Relaxed structures from a DFT study of a Si vacancy near the interface of pseudomorphic Si0.75Ge0.25 on Si(001)

They can include metastable forms and reference structures, such as a clean host or a free molecule. Learned potentials proposed many of the starting structures, and made any amorphous part.

A periodic cell (Ge30Si209, charge +1, net moment 1 μB), relaxed in HSE06:
239
Lattice="12.174 0 0 0 12.174 0 0 0 32.9198" pbc="T T T"
Si 7.918 0.6 0.683
Si 11.567 1.857 0.688
Si 3.041 3.032 0.708
Si 6.682 4.289 0.686
Ge 10.346 5.476 0.712
Si 1.833 6.684 0.706
Si 5.471 7.927 0.704
Ge 9.122 9.135 0.71
Ge 0.633 10.307 0.686
Si 4.273 11.565 0.712
Ge 0.017 0.026 2.082
Si 3.665 1.215 2.076
Ge 7.314 2.445 2.079
Si 10.973 3.633 2.103
Si 2.41 4.849 2.057
Si 6.11 6.111 2.052
Si 9.755 7.311 2.119
Si 1.234 8.479 2.106
Si 4.859 9.739 2.085
Si 8.473 10.98 2.084
Ge 4.253 5.497 3.436
Si 7.915 6.712 3.435
Si 1.87 0.609 3.462
Si 5.475 1.795 3.459
Si 9.17 3.028 3.475
Si 0.608 4.276 3.457
Si 11.586 7.895 3.474
Si 3.042 9.136 3.464
Si 6.673 10.354 3.458
Ge 10.309 11.569 3.492
Si 6.095 0.003 4.839
Si 3.613 7.32 4.839
Si 7.299 8.518 4.787
Si 10.979 9.712 4.825
Si 2.471 10.976 4.822
Si 9.725 1.244 4.893
Ge 1.215 2.432 4.866
Ge 4.874 3.624 4.875
Ge 8.536 4.878 4.851
Si 0.01 6.078 4.853
Si 7.896 0.64 6.224
Si 10.39 5.463 6.247
Si 1.825 6.686 6.223
Ge 5.484 7.884 6.202
Ge 9.141 9.083 6.2
Ge 0.623 10.373 6.223
Si 4.266 11.617 6.197
Si 11.542 1.82 6.27
Si 3.034 3.046 6.284
Si 6.714 4.246 6.264
Si 3.661 1.222 7.619
Si 7.311 2.433 7.623
Si 10.96 3.646 7.629
Si 2.432 4.878 7.615
Si 6.087 6.049 7.619
Si 9.729 7.246 7.612
Si 1.213 8.504 7.582
Ge 4.89 9.791 7.597
Ge 8.552 10.977 7.62
Si 12.173 0.029 7.654
Si 1.844 0.621 8.993
Si 5.483 1.84 8.981
Si 9.138 3.023 8.996
Si 0.617 4.264 8.991
Si 4.265 5.442 8.978
Si 7.913 6.648 8.967
Ge 11.558 7.925 9.003
Ge 3.009 9.159 8.999
Si 6.717 10.361 9.002
Si 10.383 11.575 9.047
Si 1.236 2.45 10.347
Si 8.499 4.845 10.337
Ge 6.12 0.02 10.396
Si 9.725 1.215 10.387
Si 4.882 3.643 10.363
Si 0.015 6.064 10.37
Ge 3.674 7.275 10.387
Ge 7.33 8.503 10.367
Si 10.962 9.756 10.434
Si 2.382 10.991 10.397
Si 3.072 3.015 11.739
Si 6.697 4.262 11.736
Ge 10.319 5.516 11.741
Si 7.94 0.643 11.817
Ge 11.604 1.78 11.761
Si 1.819 6.694 11.772
Si 5.503 7.875 11.789
Si 9.13 9.167 11.792
Si 0.624 10.323 11.796
Ge 4.228 11.57 11.798
Si 2.303 4.798 13.016
Si 7.316 2.494 13.142
Si 6.093 6.059 13.11
Si 9.669 7.336 13.146
Si 3.619 1.247 13.18
Ge 10.972 3.661 13.165
Si 1.252 8.493 13.156
Ge 4.878 9.682 13.209
Si 8.521 10.981 13.168
Si 0.019 12.114 13.182
Si 1.858 0.488 14.535
Si 7.853 6.723 14.536
Ge 11.543 7.92 14.52
Si 10.35 11.554 14.53
Ge 5.403 2.08 14.561
Si 9.096 3.102 14.557
Si 0.683 4.226 14.577
Si 3.097 8.858 14.586
Si 6.701 10.432 14.565
Si 6.038 0.108 15.916
Ge 9.712 1.232 15.913
Ge 1.255 2.352 15.943
Si 4.713 4.106 15.916
Si 8.491 4.921 15.918
Si 3.778 6.901 15.928
Si 7.286 8.566 15.909
Si 10.944 9.761 15.929
Si 2.477 10.801 15.898
Ge 0.022 6.059 15.955
Si 7.859 0.622 17.301
Si 11.551 1.821 17.324
Si 3.073 3.109 17.306
Si 6.652 4.341 17.272
Si 10.313 5.466 17.308
Si 1.891 6.65 17.327
Si 5.486 7.873 17.267
Si 9.12 9.133 17.28
Si 0.617 10.332 17.272
Si 4.248 11.556 17.26
Si 3.665 1.227 18.622
Si 7.258 2.469 18.623
Si 1.241 8.516 18.637
Si 4.858 9.725 18.618
Si 8.502 10.959 18.64
Si 0.004 12.159 18.646
Si 10.937 3.651 18.668
Si 2.406 4.852 18.724
Si 6.113 6.118 18.697
Si 9.739 7.313 18.65
Si 1.828 0.627 19.99
Si 5.469 1.829 20.007
Si 9.096 3.051 20
Si 4.266 5.484 20.029
Si 7.936 6.711 20.043
Si 11.578 7.907 19.996
Si 3.048 9.137 20.005
Si 6.685 10.331 19.995
Si 10.339 11.56 19.996
Si 0.573 4.256 20.051
Si 9.723 1.216 21.353
Si 1.206 2.427 21.381
Si 4.866 3.652 21.379
Si 8.522 4.869 21.384
Si 12.162 6.097 21.388
Si 3.651 7.314 21.377
Si 7.305 8.532 21.384
Si 10.958 9.738 21.357
Si 2.439 10.972 21.356
Si 6.082 12.167 21.355
Si 7.908 0.6 22.721
Si 11.547 1.822 22.727
Si 3.036 3.046 22.732
Si 6.693 4.258 22.737
Si 10.343 5.48 22.745
Si 1.824 6.704 22.734
Si 5.477 7.917 22.737
Si 9.137 9.135 22.733
Si 0.608 10.357 22.716
Si 4.26 11.57 22.724
Si 12.165 0 24.087
Si 3.65 1.22 24.088
Si 7.304 2.428 24.087
Si 10.956 3.65 24.094
Si 2.431 4.874 24.091
Si 6.084 6.088 24.093
Si 9.733 7.308 24.096
Si 1.214 8.533 24.086
Si 4.868 9.746 24.089
Si 8.524 10.959 24.092
Si 1.821 0.613 25.445
Si 5.477 1.825 25.447
Si 9.128 3.039 25.45
Si 4.258 5.479 25.449
Si 11.564 7.918 25.449
Si 3.041 9.138 25.447
Si 6.695 10.349 25.449
Si 0.608 4.263 25.451
Si 7.91 6.696 25.454
Si 10.347 11.567 25.455
Si 6.085 0 26.809
Si 9.74 1.22 26.816
Si 1.218 2.438 26.81
Si 4.869 3.652 26.806
Si 8.518 4.865 26.809
Si 12.172 6.09 26.809
Si 3.649 7.309 26.803
Si 7.303 8.523 26.81
Si 10.955 9.741 26.813
Si 2.432 10.963 26.807
Si 7.909 0.609 28.17
Si 11.568 1.831 28.173
Si 3.047 3.046 28.168
Si 6.692 4.258 28.169
Si 10.345 5.475 28.167
Si 1.827 6.7 28.166
Si 5.476 7.912 28.163
Si 9.129 9.133 28.171
Si 0.611 10.351 28.168
Si 4.258 11.568 28.169
Si 0.006 0.003 29.527
Si 3.654 1.222 29.532
Si 7.299 2.433 29.532
Si 10.958 3.656 29.536
Si 2.438 4.875 29.525
Si 6.078 6.085 29.525
Si 9.733 7.301 29.523
Si 1.222 8.526 29.527
Si 4.872 9.737 29.52
Si 8.521 10.96 29.531
Si 1.83 0.611 30.892
Si 5.476 1.828 30.9
Si 9.126 3.041 30.89
Si 0.619 4.266 30.888
Si 4.257 5.481 30.895
Si 7.902 6.697 30.88
Si 11.565 7.908 30.873
Si 3.055 9.126 30.886
Si 6.691 10.35 30.885
Si 10.353 11.575 30.883
Si 8.496 4.868 32.234
Si 0.022 6.099 32.242
Si 7.275 8.515 32.238
Si 10.955 9.735 32.216
Si 2.478 10.961 32.236
Si 9.745 1.22 32.256
Si 1.223 2.439 32.251
Si 4.858 3.655 32.261
Si 3.652 7.305 32.264
Si 6.088 12.171 32.255

A periodic cell (Ge30Si209, charge -1, net moment 1 μB), relaxed in HSE06:
239
Lattice="12.174 0 0 0 12.174 0 0 0 32.9198" pbc="T T T"
Si 7.915 0.598 0.686
Si 11.565 1.855 0.692
Si 3.039 3.03 0.712
Si 6.679 4.287 0.69
Ge 10.343 5.473 0.715
Si 1.83 6.682 0.71
Si 5.468 7.925 0.707
Ge 9.12 9.133 0.714
Ge 0.63 10.306 0.69
Si 4.27 11.564 0.715
Ge 0.014 0.025 2.088
Si 3.662 1.213 2.082
Ge 7.311 2.443 2.085
Si 10.971 3.631 2.109
Si 2.407 4.848 2.063
Si 6.105 6.109 2.057
Si 9.75 7.308 2.123
Si 1.231 8.476 2.111
Si 4.855 9.737 2.09
Si 8.469 10.978 2.088
Ge 4.249 5.494 3.446
Si 7.91 6.709 3.441
Si 1.867 0.607 3.47
Si 5.471 1.793 3.467
Si 9.166 3.026 3.482
Si 0.605 4.273 3.465
Si 11.581 7.891 3.48
Si 3.038 9.134 3.471
Si 6.669 10.351 3.464
Ge 10.305 11.566 3.498
Si 6.091 -0.001 4.846
Si 3.61 7.319 4.849
Si 7.295 8.516 4.795
Si 10.973 9.707 4.832
Si 2.465 10.972 4.831
Si 9.721 1.24 4.901
Ge 1.21 2.429 4.877
Ge 4.87 3.62 4.887
Ge 8.532 4.876 4.86
Si 0.007 6.075 4.862
Si 7.892 0.634 6.234
Si 1.822 6.683 6.236
Ge 5.481 7.881 6.215
Ge 9.136 9.08 6.21
Ge 0.616 10.367 6.232
Si 4.262 11.613 6.205
Si 11.534 1.817 6.28
Si 3.029 3.044 6.297
Si 6.71 4.244 6.276
Si 10.385 5.461 6.256
Si 3.654 1.216 7.63
Si 7.305 2.427 7.633
Si 10.953 3.643 7.641
Si 2.428 4.876 7.632
Si 6.081 6.045 7.634
Si 9.729 7.247 7.622
Si 1.209 8.502 7.596
Ge 4.884 9.788 7.611
Ge 8.546 10.972 7.636
Si 12.169 0.023 7.663
Si 1.832 0.625 9.005
Si 5.475 1.84 8.99
Si 9.127 3.024 9.008
Si 0.605 4.261 9.001
Si 4.261 5.438 8.998
Si 7.914 6.644 8.974
Ge 11.558 7.911 9.018
Ge 3.009 9.149 9.016
Si 6.713 10.348 9.021
Si 10.379 11.572 9.062
Ge 6.112 0.016 10.404
Si 9.724 1.217 10.402
Si 1.252 2.456 10.36
Si 4.868 3.629 10.383
Si 8.484 4.842 10.354
Si 0.032 6.064 10.394
Ge 3.658 7.27 10.415
Ge 7.313 8.484 10.389
Si 10.963 9.75 10.447
Si 2.382 10.991 10.403
Si 6.671 4.307 11.748
Ge 10.318 5.506 11.741
Si 7.929 0.653 11.825
Ge 11.602 1.796 11.766
Si 3.029 3.085 11.759
Si 1.832 6.602 11.802
Si 5.512 7.81 11.815
Si 9.128 9.156 11.799
Si 0.633 10.307 11.809
Ge 4.223 11.572 11.817
Si 7.299 2.521 13.134
Si 1.27 8.447 13.138
Si 3.609 1.284 13.16
Ge 11.009 3.68 13.198
Si 2.702 4.921 13.194
Si 5.858 5.965 13.216
Si 9.648 7.317 13.158
Ge 4.88 9.652 13.198
Si 8.514 10.98 13.167
Si 0.027 12.116 13.177
Si 1.871 0.492 14.531
Si 9.096 3.116 14.536
Si 0.793 4.263 14.466
Si 7.776 6.697 14.478
Ge 11.548 7.903 14.509
Si 10.353 11.554 14.522
Ge 5.377 2.145 14.557
Si 3.114 8.799 14.587
Si 6.689 10.434 14.564
Si 6.026 0.138 15.893
Ge 9.712 1.243 15.897
Ge 1.266 2.395 15.902
Si 4.697 4.218 15.928
Si 8.479 4.937 15.899
Ge 0.058 6.024 15.92
Si 7.279 8.546 15.889
Si 10.949 9.751 15.913
Si 2.489 10.777 15.875
Si 3.816 6.818 15.957
Si 4.249 11.56 17.246
Si 7.856 0.628 17.283
Si 11.568 1.837 17.291
Si 3.081 3.126 17.292
Si 6.652 4.348 17.273
Si 10.326 5.468 17.269
Si 1.893 6.654 17.325
Si 5.485 7.876 17.275
Si 9.116 9.128 17.256
Si 0.624 10.332 17.256
Si 3.663 1.238 18.602
Si 7.262 2.475 18.612
Si 10.937 3.656 18.646
Si 9.748 7.309 18.628
Si 1.243 8.516 18.628
Si 4.866 9.733 18.61
Si 8.501 10.959 18.618
Si 0.01 12.169 18.619
Si 2.401 4.853 18.723
Si 6.129 6.125 18.702
Si 1.83 0.631 19.975
Si 5.47 1.829 19.994
Si 9.101 3.051 19.987
Si 0.568 4.258 20.044
Si 4.268 5.487 20.019
Si 7.951 6.715 20.039
Si 11.579 7.912 19.985
Si 3.051 9.144 19.995
Si 6.69 10.338 19.987
Si 10.343 11.565 19.972
Si 9.727 1.216 21.34
Si 10.957 9.744 21.343
Si 2.439 10.976 21.345
Si 6.086 12.173 21.347
Si 1.204 2.427 21.371
Si 4.868 3.653 21.367
Si 8.53 4.87 21.376
Si 12.161 6.1 21.378
Si 3.654 7.318 21.366
Si 7.313 8.538 21.377
Si 7.912 0.604 22.713
Si 11.549 1.82 22.72
Si 3.036 3.047 22.722
Si 6.696 4.26 22.726
Si 10.345 5.482 22.741
Si 1.825 6.707 22.724
Si 5.481 7.92 22.726
Si 9.14 9.143 22.727
Si 0.609 10.36 22.706
Si 4.261 11.574 22.714
Si 12.166 0 24.081
Si 3.65 1.222 24.08
Si 7.307 2.431 24.08
Si 10.958 3.65 24.088
Si 2.432 4.875 24.082
Si 6.086 6.09 24.084
Si 9.734 7.312 24.09
Si 1.213 8.535 24.078
Si 4.869 9.748 24.081
Si 8.525 10.964 24.088
Si 1.822 0.613 25.439
Si 5.478 1.826 25.44
Si 9.13 3.041 25.445
Si 0.61 4.263 25.446
Si 4.259 5.481 25.441
Si 7.91 6.699 25.448
Si 11.564 7.92 25.444
Si 3.041 9.139 25.439
Si 6.695 10.351 25.443
Si 10.348 11.569 25.452
Si 6.084 0.002 26.805
Si 9.74 1.221 26.813
Si 1.219 2.438 26.806
Si 4.87 3.653 26.8
Si 8.518 4.867 26.805
Si 12.172 6.091 26.805
Si 3.649 7.309 26.797
Si 7.302 8.525 26.805
Si 10.955 9.742 26.81
Si 2.433 10.963 26.802
Si 7.909 0.61 28.167
Si 11.568 1.832 28.171
Si 3.047 3.046 28.165
Si 6.691 4.258 28.166
Si 10.345 5.476 28.164
Si 1.827 6.7 28.163
Si 5.475 7.912 28.159
Si 9.128 9.133 28.169
Si 0.61 10.351 28.165
Si 4.257 11.569 28.166
Si 0.005 0.003 29.527
Si 3.653 1.222 29.531
Si 7.298 2.433 29.531
Si 10.957 3.656 29.536
Si 2.437 4.875 29.523
Si 6.077 6.085 29.523
Si 9.732 7.301 29.523
Si 1.221 8.526 29.526
Si 4.87 9.736 29.519
Si 8.52 10.96 29.53
Si 1.829 0.61 30.892
Si 5.474 1.827 30.901
Si 9.124 3.04 30.89
Si 0.618 4.266 30.889
Si 4.256 5.48 30.896
Si 7.9 6.696 30.88
Si 11.563 7.907 30.874
Si 3.053 9.125 30.887
Si 6.689 10.349 30.886
Si 10.351 11.574 30.884
Si 8.493 4.866 32.236
Si 0.02 6.098 32.244
Si 7.272 8.514 32.24
Si 10.953 9.734 32.218
Si 2.475 10.96 32.239
Si 9.743 1.219 32.258
Si 1.221 2.438 32.253
Si 4.856 3.654 32.263
Si 3.649 7.304 32.266
Si 6.086 12.17 32.257

A periodic cell (Ge30Si209, charge -2), relaxed in HSE06:
239
Lattice="12.174 0 0 0 12.174 0 0 0 32.9198" pbc="T T T"
Si 7.908 0.594 0.693
Si 11.556 1.847 0.702
Si 3.029 3.026 0.72
Si 6.673 4.283 0.694
Ge 10.335 5.464 0.725
Si 1.821 6.675 0.716
Si 5.463 7.921 0.71
Ge 9.115 9.129 0.719
Ge 0.624 10.3 0.699
Si 4.262 11.561 0.723
Ge 12.172 0.014 2.104
Si 3.643 1.207 2.096
Ge 7.295 2.436 2.095
Si 10.951 3.617 2.125
Si 2.387 4.84 2.076
Si 6.091 6.102 2.064
Si 9.736 7.299 2.132
Si 1.214 8.465 2.122
Si 4.843 9.729 2.096
Si 8.456 10.971 2.098
Si 1.846 0.602 3.49
Si 5.453 1.787 3.481
Si 9.143 3.01 3.506
Si 0.58 4.264 3.484
Ge 4.232 5.486 3.455
Si 7.894 6.699 3.451
Si 11.562 7.878 3.498
Si 3.024 9.122 3.478
Si 6.654 10.341 3.476
Ge 10.287 11.552 3.519
Si 7.27 8.501 4.809
Si 2.446 10.957 4.84
Si 9.688 1.216 4.931
Ge 1.174 2.421 4.905
Ge 4.843 3.613 4.903
Ge 8.507 4.866 4.878
Si 12.148 6.063 4.89
Si 3.588 7.307 4.863
Si 10.943 9.687 4.857
Si 6.069 12.162 4.859
Ge 5.457 7.864 6.234
Ge 9.101 9.052 6.242
Ge 0.595 10.351 6.241
Si 4.241 11.598 6.217
Si 7.858 0.6 6.271
Si 11.489 1.815 6.317
Si 2.999 3.038 6.316
Si 6.682 4.238 6.294
Si 10.346 5.452 6.295
Si 1.797 6.667 6.251
Si 3.631 1.203 7.636
Si 7.281 2.417 7.644
Si 1.176 8.483 7.609
Ge 4.858 9.771 7.628
Si 12.14 0.004 7.67
Si 10.896 3.641 7.696
Si 2.398 4.867 7.662
Si 6.045 6.03 7.666
Si 9.664 7.222 7.679
Ge 8.484 10.92 7.689
Si 1.804 0.616 9.005
Si 5.455 1.831 8.987
Si 0.568 4.259 9.033
Si 4.231 5.42 9.036
Ge 11.517 7.899 9.03
Ge 2.98 9.131 9.021
Si 9.051 3.04 9.075
Si 7.845 6.609 9.059
Si 6.655 10.263 9.105
Si 10.345 11.546 9.061
Ge 6.1 0.009 10.394
Si 9.713 1.199 10.388
Si 1.239 2.444 10.373
Si 4.878 3.608 10.405
Si 12.131 6.061 10.425
Ge 3.625 7.267 10.443
Si 2.347 10.976 10.393
Si 8.325 4.812 10.493
Si 10.896 9.727 10.457
Ge 7.17 8.374 10.551
Si 3.035 3.077 11.75
Si 7.944 0.615 11.803
Ge 11.58 1.8 11.757
Ge 10.234 5.499 11.767
Si 1.769 6.64 11.796
Si 9.067 9.103 11.829
Si 0.576 10.319 11.79
Ge 4.201 11.583 11.778
Si 6.481 4.355 11.971
Si 5.344 7.633 12.07
Si 3.638 1.274 13.144
Si 7.344 2.474 13.097
Si 2.762 4.976 13.125
Si 1.2 8.495 13.139
Ge 11.05 3.7 13.191
Si 9.5 7.263 13.216
Ge 4.838 9.695 13.179
Si 8.51 10.955 13.168
Si 0.016 12.135 13.167
Si 5.154 5.794 13.874
Si 0.849 4.336 14.449
Si 1.853 0.594 14.504
Ge 5.526 1.856 14.529
Si 9.134 3.109 14.52
Ge 11.467 7.911 14.497
Si 10.354 11.556 14.514
Si 7.588 6.601 14.558
Si 3 9.1 14.578
Si 6.71 10.335 14.557
Si 5.025 3.907 15.675
Si 3.872 7.217 15.687
Ge 9.752 1.249 15.888
Ge 1.306 2.478 15.874
Si 8.55 4.923 15.905
Ge 0.105 6.085 15.894
Si 7.335 8.512 15.914
Si 10.962 9.773 15.913
Si 2.446 10.963 15.888
Si 6.109 12.158 15.908
Si 3.226 3.174 17.137
Si 6.74 4.276 17.247
Si 2.03 6.724 17.163
Si 5.487 7.96 17.243
Si 7.911 0.611 17.284
Si 11.617 1.865 17.269
Si 10.396 5.48 17.253
Si 9.153 9.146 17.266
Si 0.633 10.374 17.255
Si 4.277 11.579 17.253
Si 3.721 1.302 18.545
Si 0.038 0.029 18.618
Si 7.33 2.458 18.625
Si 10.993 3.673 18.631
Si 2.514 4.903 18.575
Si 6.127 6.12 18.592
Si 9.792 7.316 18.609
Si 1.309 8.521 18.558
Si 4.895 9.764 18.627
Si 8.551 10.968 18.635
Si 1.89 0.666 19.933
Si 0.675 4.29 19.947
Si 11.641 7.923 19.938
Si 5.511 1.845 19.98
Si 9.163 3.056 19.983
Si 4.313 5.505 19.97
Si 7.951 6.714 19.965
Si 3.075 9.159 19.981
Si 6.722 10.366 19.989
Si 10.385 11.588 19.981
Si 6.116 0.02 21.346
Si 9.77 1.234 21.348
Si 1.259 2.463 21.323
Si 4.902 3.675 21.338
Si 8.552 4.888 21.336
Si 0.049 6.104 21.322
Si 3.687 7.324 21.336
Si 7.339 8.534 21.339
Si 11.008 9.747 21.316
Si 2.472 11.002 21.317
Si 7.943 0.624 22.708
Si 11.604 1.848 22.693
Si 3.075 3.064 22.7
Si 6.728 4.275 22.703
Si 10.387 5.495 22.686
Si 1.861 6.714 22.699
Si 5.51 7.927 22.702
Si 9.174 9.143 22.688
Si 0.646 10.379 22.686
Si 4.288 11.584 22.703
Si 0.025 0.019 24.061
Si 3.674 1.234 24.065
Si 7.329 2.448 24.069
Si 10.985 3.669 24.059
Si 2.458 4.885 24.065
Si 6.112 6.099 24.067
Si 9.77 7.315 24.057
Si 1.245 8.545 24.054
Si 4.894 9.752 24.063
Si 8.552 10.964 24.061
Si 1.847 0.623 25.429
Si 5.5 1.836 25.429
Si 9.157 3.055 25.427
Si 0.631 4.275 25.429
Si 4.283 5.488 25.429
Si 7.941 6.705 25.424
Si 11.591 7.929 25.422
Si 3.066 9.144 25.426
Si 6.721 10.356 25.425
Si 10.372 11.58 25.428
Si 6.101 0.005 26.791
Si 9.755 1.228 26.796
Si 1.232 2.446 26.795
Si 4.884 3.658 26.793
Si 8.537 4.875 26.792
Si 0.015 6.1 26.792
Si 3.666 7.313 26.789
Si 7.323 8.527 26.789
Si 10.973 9.749 26.791
Si 2.45 10.967 26.791
Si 7.922 0.614 28.157
Si 11.58 1.835 28.161
Si 3.058 3.05 28.159
Si 6.706 4.263 28.158
Si 10.36 5.482 28.156
Si 1.84 6.704 28.156
Si 5.493 7.915 28.15
Si 9.144 9.139 28.157
Si 0.624 10.354 28.156
Si 4.273 11.571 28.158
Si 0.011 0.004 29.521
Si 3.657 1.222 29.526
Si 7.303 2.434 29.525
Si 10.962 3.657 29.53
Si 2.441 4.875 29.521
Si 6.084 6.086 29.519
Si 9.739 7.304 29.517
Si 1.226 8.527 29.522
Si 4.878 9.736 29.514
Si 8.526 10.962 29.523
Si 1.831 0.608 30.892
Si 5.476 1.827 30.899
Si 9.127 3.039 30.888
Si 0.619 4.263 30.889
Si 4.259 5.479 30.895
Si 7.906 6.696 30.878
Si 11.567 7.906 30.875
Si 3.058 9.124 30.886
Si 6.694 10.35 30.884
Si 10.355 11.573 30.882
Si 8.489 4.863 32.238
Si 0.013 6.091 32.248
Si 7.27 8.512 32.241
Si 10.95 9.732 32.22
Si 2.47 10.956 32.242
Si 9.738 1.215 32.261
Si 1.215 2.433 32.258
Si 4.85 3.65 32.267
Si 3.643 7.3 32.269
Si 6.081 12.168 32.26

A periodic cell (Ge30Si209), relaxed in HSE06:
239
Lattice="12.174 0 0 0 12.174 0 0 0 32.9198" pbc="T T T"
Si 7.915 0.6 0.683
Si 11.565 1.856 0.689
Si 3.039 3.031 0.71
Si 6.681 4.29 0.688
Ge 10.344 5.474 0.714
Si 1.83 6.681 0.708
Si 5.469 7.926 0.705
Ge 9.121 9.134 0.711
Ge 0.632 10.305 0.687
Si 4.271 11.565 0.714
Ge 0.015 0.025 2.082
Si 3.662 1.215 2.08
Ge 7.314 2.445 2.08
Si 10.971 3.631 2.106
Si 2.407 4.847 2.061
Si 6.107 6.111 2.055
Si 9.752 7.309 2.12
Si 1.23 8.475 2.107
Si 4.856 9.738 2.087
Si 8.469 10.98 2.082
Ge 4.25 5.495 3.44
Si 7.913 6.711 3.437
Si 1.865 0.61 3.465
Si 5.474 1.796 3.459
Si 9.168 3.026 3.479
Si 0.604 4.273 3.462
Si 11.581 7.893 3.478
Si 3.038 9.133 3.464
Si 6.671 10.352 3.459
Ge 10.306 11.568 3.489
Si 6.095 0.003 4.835
Si 3.61 7.32 4.842
Si 7.299 8.518 4.792
Si 10.97 9.712 4.825
Si 2.462 10.972 4.819
Si 9.725 1.238 4.894
Ge 1.206 2.43 4.873
Ge 4.87 3.622 4.879
Ge 8.535 4.877 4.854
Si 0.005 6.076 4.857
Si 7.898 0.628 6.224
Si 1.82 6.687 6.226
Ge 5.483 7.882 6.205
Ge 9.14 9.081 6.21
Ge 0.609 10.379 6.221
Si 4.262 11.616 6.184
Si 11.532 1.819 6.281
Si 3.028 3.045 6.287
Si 6.713 4.243 6.265
Si 10.385 5.462 6.254
Si 3.651 1.21 7.61
Si 7.315 2.423 7.615
Si 10.949 3.646 7.643
Si 2.425 4.878 7.619
Si 6.085 6.045 7.621
Si 9.735 7.247 7.623
Si 1.198 8.511 7.575
Ge 4.89 9.798 7.588
Ge 8.548 10.971 7.636
Si 12.169 0.029 7.667
Si 1.838 0.635 9.003
Si 5.485 1.813 8.951
Si 9.122 3.021 9.01
Si 0.606 4.267 8.996
Si 4.262 5.44 8.977
Si 7.914 6.641 8.969
Ge 11.564 7.919 9.019
Ge 2.997 9.187 8.97
Si 6.709 10.347 9.015
Si 10.379 11.573 9.067
Si 4.882 3.602 10.322
Ge 3.64 7.307 10.344
Ge 6.117 0.014 10.4
Si 9.731 1.223 10.408
Si 1.258 2.47 10.36
Si 8.485 4.845 10.357
Si 0.032 6.066 10.393
Ge 7.312 8.48 10.38
Si 2.376 10.998 10.399
Si 10.955 9.747 10.453
Si 3.081 3.068 11.731
Si 6.652 4.263 11.721
Ge 10.319 5.507 11.749
Si 7.935 0.65 11.824
Ge 11.619 1.802 11.77
Si 1.851 6.652 11.771
Si 5.459 7.848 11.769
Si 9.111 9.15 11.804
Si 0.626 10.313 11.808
Ge 4.222 11.576 11.808
Si 7.335 2.521 13.142
Si 2.864 4.984 13.09
Si 5.695 5.931 13.096
Si 1.234 8.453 13.146
Si 3.635 1.285 13.166
Ge 11.106 3.711 13.198
Si 9.559 7.288 13.158
Ge 4.852 9.66 13.202
Si 8.508 10.977 13.171
Si 0.033 12.122 13.182
Si 1.882 0.502 14.531
Si 9.157 3.131 14.533
Si 0.933 4.315 14.487
Si 7.641 6.65 14.493
Ge 11.491 7.888 14.507
Si 10.353 11.554 14.522
Ge 5.412 2.123 14.574
Si 3.081 8.818 14.601
Si 6.678 10.424 14.563
Si 6.033 0.12 15.909
Ge 9.722 1.244 15.898
Ge 1.295 2.404 15.907
Si 8.466 4.922 15.898
Ge 0.07 6.038 15.922
Si 7.251 8.537 15.893
Si 10.939 9.749 15.914
Si 2.482 10.794 15.889
Si 4.722 4.14 15.995
Si 3.796 6.867 15.992
Si 7.866 0.624 17.288
Si 11.578 1.847 17.287
Si 3.081 3.102 17.337
Si 6.673 4.327 17.309
Si 10.325 5.468 17.26
Si 5.48 7.884 17.305
Si 9.107 9.116 17.252
Si 0.617 10.332 17.259
Si 4.25 11.557 17.261
Si 1.883 6.665 17.352
Si 0.012 0 18.619
Si 3.668 1.219 18.637
Si 7.271 2.454 18.639
Si 10.935 3.657 18.645
Si 9.752 7.307 18.627
Si 1.241 8.53 18.647
Si 4.862 9.738 18.636
Si 8.502 10.951 18.619
Si 2.402 4.854 18.737
Si 6.13 6.12 18.715
Si 1.825 0.623 19.991
Si 5.476 1.821 20.017
Si 9.11 3.046 20
Si 0.563 4.258 20.049
Si 4.27 5.485 20.034
Si 7.956 6.713 20.044
Si 11.576 7.913 19.993
Si 3.048 9.147 20.016
Si 6.694 10.339 19.999
Si 10.344 11.563 19.971
Si 9.732 1.21 21.348
Si 10.958 9.746 21.348
Si 1.202 2.427 21.377
Si 4.869 3.65 21.38
Si 8.532 4.867 21.383
Si 12.16 6.1 21.385
Si 3.655 7.317 21.379
Si 7.317 8.536 21.383
Si 2.437 10.976 21.365
Si 6.091 12.166 21.366
Si 7.917 0.603 22.724
Si 11.551 1.817 22.728
Si 3.035 3.046 22.729
Si 6.699 4.26 22.735
Si 10.346 5.481 22.748
Si 1.824 6.705 22.732
Si 5.484 7.92 22.733
Si 9.142 9.144 22.733
Si 0.605 10.357 22.718
Si 4.262 11.572 22.728
Si 3.651 1.222 24.089
Si 7.309 2.43 24.087
Si 10.959 3.648 24.093
Si 2.431 4.874 24.088
Si 6.088 6.089 24.09
Si 9.736 7.312 24.096
Si 1.213 8.532 24.086
Si 4.87 9.745 24.089
Si 8.528 10.963 24.096
Si 12.167 12.172 24.091
Si 1.823 0.612 25.446
Si 5.48 1.827 25.446
Si 4.26 5.48 25.446
Si 3.042 9.137 25.445
Si 6.697 10.351 25.449
Si 9.131 3.041 25.451
Si 0.61 4.261 25.451
Si 7.912 6.699 25.453
Si 11.565 7.918 25.451
Si 10.349 11.568 25.46
Si 6.085 0.002 26.809
Si 9.741 1.221 26.818
Si 1.22 2.438 26.811
Si 4.871 3.653 26.805
Si 8.52 4.868 26.809
Si 12.172 6.089 26.809
Si 3.65 7.308 26.802
Si 7.304 8.524 26.81
Si 10.956 9.741 26.815
Si 2.434 10.962 26.807
Si 7.909 0.61 28.171
Si 11.569 1.832 28.175
Si 3.048 3.046 28.168
Si 6.692 4.259 28.169
Si 10.345 5.476 28.168
Si 1.828 6.699 28.166
Si 5.476 7.912 28.162
Si 9.129 9.133 28.172
Si 0.612 10.351 28.169
Si 4.259 11.568 28.17
Si 0.007 0.003 29.529
Si 3.654 1.222 29.532
Si 7.298 2.433 29.533
Si 10.958 3.656 29.538
Si 2.438 4.874 29.525
Si 6.078 6.085 29.525
Si 9.733 7.301 29.525
Si 1.222 8.525 29.528
Si 4.871 9.736 29.521
Si 8.52 10.961 29.532
Si 1.83 0.61 30.893
Si 5.475 1.829 30.901
Si 9.125 3.041 30.89
Si 0.618 4.266 30.889
Si 4.256 5.481 30.897
Si 7.901 6.697 30.881
Si 11.564 7.907 30.875
Si 3.055 9.125 30.887
Si 6.69 10.35 30.886
Si 10.352 11.574 30.884
Si 8.494 4.868 32.235
Si 0.021 6.097 32.243
Si 7.273 8.515 32.239
Si 10.954 9.735 32.216
Si 2.477 10.96 32.238
Si 9.744 1.219 32.256
Si 1.222 2.439 32.252
Si 4.857 3.655 32.263
Si 3.65 7.304 32.266
Si 6.086 12.171 32.256
